Relaxed surfaces of Gd6IrO12 (R-3)

Miller indices refer to the conventional cell with roughly a = 9.9 Å, c = 9.5 Å. A slab's termination, or an adsorbate's site, needn't be the most stable one. Unless it was free, the lattice is the bulk crystal's, which may come from another functional.

A (0001) slab (24 Gd, 4 Ir and 48 O atoms), relaxed in r2SCAN:
76
Lattice="9.8933 0 0 4.9466 8.5678 0 0 0 26.9088" pbc="T T F"
O 10.368 1.614 7.833
O 6.107 7.35 7.833
O 13.205 8.172 7.833
O 4.224 1.002 8.103
O 6.914 3.157 8.103
O 3.702 4.409 8.103
Gd 6.411 1.067 8.574
Gd 2.665 2.482 8.574
Gd 5.763 5.019 8.574
Ir 0 0 8.726
Gd 9.002 3.406 8.981
Gd 12.336 6.093 8.981
Gd 8.342 7.637 8.981
O 11.116 4.111 9.311
O 7.895 5.453 9.311
O 10.668 7.572 9.311
O 1.65 0.409 9.825
O 8.714 1.225 9.825
O 4.476 6.934 9.825
O 6.029 1.6 10.838
O 3.318 2.547 10.838
O 5.493 4.421 10.838
O 9.09 3.774 11.214
O 11.973 5.985 11.214
O 8.617 7.376 11.214
Gd 11.343 3.899 11.643
Gd 7.599 5.363 11.643
Gd 10.738 7.874 11.643
Ir 4.947 2.856 11.897
Gd 2.297 0.408 12.081
Gd 8.391 1.785 12.081
Gd 4.151 6.374 12.081
O 10.644 1.942 12.525
O 6.253 6.947 12.525
O 12.783 8.247 12.525
O 4.438 1.301 12.931
O 6.547 3.193 12.931
O 3.855 4.073 12.931
O 10.986 4.495 13.978
O 8.293 5.375 13.978
O 10.401 7.267 13.978
O 2.057 0.32 14.383
O 8.587 1.621 14.383
O 4.196 6.626 14.383
Gd 10.688 2.193 14.828
Gd 6.449 6.782 14.828
Gd 12.543 8.16 14.828
Ir 9.893 5.712 15.012
Gd 4.102 0.694 15.266
Gd 7.241 3.205 15.266
Gd 3.497 4.669 15.266
O 6.223 1.192 15.695
O 2.867 2.582 15.695
O 5.75 4.794 15.695
O 9.347 4.146 16.071
O 11.522 6.021 16.071
O 8.811 6.968 16.071
O 10.364 1.634 17.084
O 6.126 7.343 17.084
O 13.19 8.159 17.084
O 4.172 0.996 17.597
O 6.945 3.115 17.597
O 3.723 4.457 17.597
Gd 6.498 0.931 17.928
Gd 2.504 2.475 17.928
Gd 5.838 5.162 17.928
Ir 0 0 18.183
Gd 9.076 3.55 18.334
Gd 12.174 6.085 18.334
Gd 8.429 7.501 18.334
O 11.138 4.159 18.807
O 7.926 5.411 18.807
O 10.616 7.566 18.807
O 1.635 0.396 19.076
O 8.733 1.218 19.076
O 4.472 6.954 19.076

A (21-31) slab (48 Gd, 8 Ir and 96 O atoms), relaxed in r2SCAN:
152
Lattice="13.0475 0 0 -3.5903 13.367 0 0 0 26.9025" pbc="T T F"
O -0.005 11.409 7.822
O 6.519 11.409 7.822
O -3.374 13.148 7.938
O 3.15 13.148 7.938
O 3.295 1.971 7.992
O 9.819 1.971 7.992
O 3.089 9.584 8.152
O 9.613 9.583 8.152
O 0.493 3.933 8.416
O 7.016 3.933 8.416
Gd 4.495 0.017 8.507
Gd 11.019 0.017 8.507
O 2.823 5.366 8.516
O 9.347 5.366 8.517
Gd -2.082 11.393 8.59
Gd 4.442 11.393 8.59
Gd 4.552 3.575 8.739
Gd 11.076 3.575 8.739
Gd 1.229 1.515 8.862
Gd 7.752 1.515 8.862
Gd 3.989 7.764 8.945
Gd 10.513 7.764 8.945
Gd 1.085 9.887 9.014
Gd 7.609 9.887 9.014
Ir 1.056 5.597 9.083
Ir 7.58 5.597 9.083
O -0.857 6.02 9.217
O 5.667 6.02 9.216
O 1.56 7.443 9.416
O 8.084 7.443 9.416
O -1.038 9.37 9.526
O 5.486 9.37 9.526
O 5.516 1.759 9.589
O 12.04 1.759 9.589
O -1.139 13.156 9.749
O 5.385 13.156 9.749
O 1.708 11.824 10.153
O 8.231 11.824 10.153
O 4.204 3.801 10.872
O 10.727 3.801 10.872
O 1.085 5.282 10.915
O 7.609 5.282 10.915
O 1.196 1.949 11.145
O 7.72 1.949 11.145
O 4.025 7.664 11.114
O 10.548 7.664 11.114
O 1.379 9.564 11.475
O 7.903 9.564 11.475
O -2.706 11.021 11.622
O 3.818 11.021 11.623
Gd -1.332 5.701 11.675
Gd 5.192 5.701 11.675
Gd 5.536 2.056 11.828
Gd 12.06 2.056 11.828
Gd -1.035 9.373 11.81
Gd 5.489 9.373 11.81
Gd -1.553 13.341 11.943
Gd 4.971 13.341 11.943
Gd 1.997 7.321 12.007
Gd 8.521 7.321 12.007
Ir 1.977 11.386 11.984
Ir 8.501 11.386 11.983
Gd 2.291 3.561 12.191
Gd 8.815 3.561 12.191
O 0.06 11.649 12.396
O 6.584 11.649 12.396
O 2.519 13.173 12.44
O 9.043 13.173 12.441
O 3.497 1.693 12.657
O 10.021 1.693 12.657
O -0.174 7.337 12.662
O 6.349 7.337 12.662
O 3.265 5.557 12.843
O 9.789 5.556 12.843
O -0.194 4.039 12.998
O 6.329 4.039 12.998
O 2.15 10.974 13.905
O 8.674 10.974 13.904
O -1.31 9.457 14.06
O 5.214 9.457 14.06
O 2.13 7.676 14.24
O 8.654 7.676 14.24
O -1.541 13.32 14.245
O 4.983 13.32 14.245
O 5.96 1.84 14.462
O 12.484 1.84 14.462
O 1.895 3.364 14.506
O 8.419 3.364 14.506
Gd -0.336 11.452 14.711
Gd 6.188 11.452 14.711
Ir -0.021 3.628 14.919
Ir 6.502 3.628 14.919
Gd -0.041 7.692 14.895
Gd 6.482 7.693 14.895
Gd 3.509 1.672 14.959
Gd 10.032 1.672 14.959
Gd 2.99 5.641 15.093
Gd 9.514 5.641 15.093
Gd 2.943 12.958 15.074
Gd 9.467 12.958 15.074
Gd 3.288 9.312 15.228
Gd 9.812 9.312 15.228
O 4.661 3.992 15.28
O 11.185 3.992 15.28
O 0.576 5.449 15.428
O 7.1 5.449 15.428
O 4.455 7.349 15.788
O 10.978 7.349 15.788
O 0.759 13.065 15.758
O 7.283 13.065 15.758
O 0.87 9.731 15.987
O 7.394 9.731 15.987
O -2.248 11.212 16.031
O 4.276 11.212 16.03
O 0.248 3.189 16.749
O 6.772 3.189 16.749
O 3.094 1.857 17.154
O 9.618 1.857 17.154
O -3.561 13.255 17.313
O 2.963 13.255 17.313
O 2.993 5.643 17.376
O 9.517 5.643 17.376
O 0.396 7.57 17.487
O 6.919 7.57 17.487
O 2.813 8.993 17.686
O 9.336 8.993 17.686
Ir 0.9 9.417 17.819
Ir 7.423 9.417 17.819
Gd 0.871 5.126 17.888
Gd 7.394 5.126 17.888
Gd 4.317 0.131 18.04
Gd 10.841 0.131 18.04
Gd 4.49 7.25 17.957
Gd 11.014 7.249 17.957
Gd -2.596 11.438 18.164
Gd 3.927 11.438 18.164
Gd 4.037 3.621 18.312
Gd 10.561 3.621 18.312
Gd 1.051 1.629 18.395
Gd 7.575 1.629 18.395
O -0.867 9.647 18.386
O 5.656 9.647 18.386
O 1.463 11.08 18.487
O 7.987 11.08 18.487
O -1.134 5.43 18.75
O 5.39 5.43 18.75
O -1.339 13.043 18.91
O 5.184 13.043 18.91
O 5.329 1.865 18.964
O 11.853 1.865 18.964
O 1.96 3.604 19.08
O 8.484 3.604 19.08
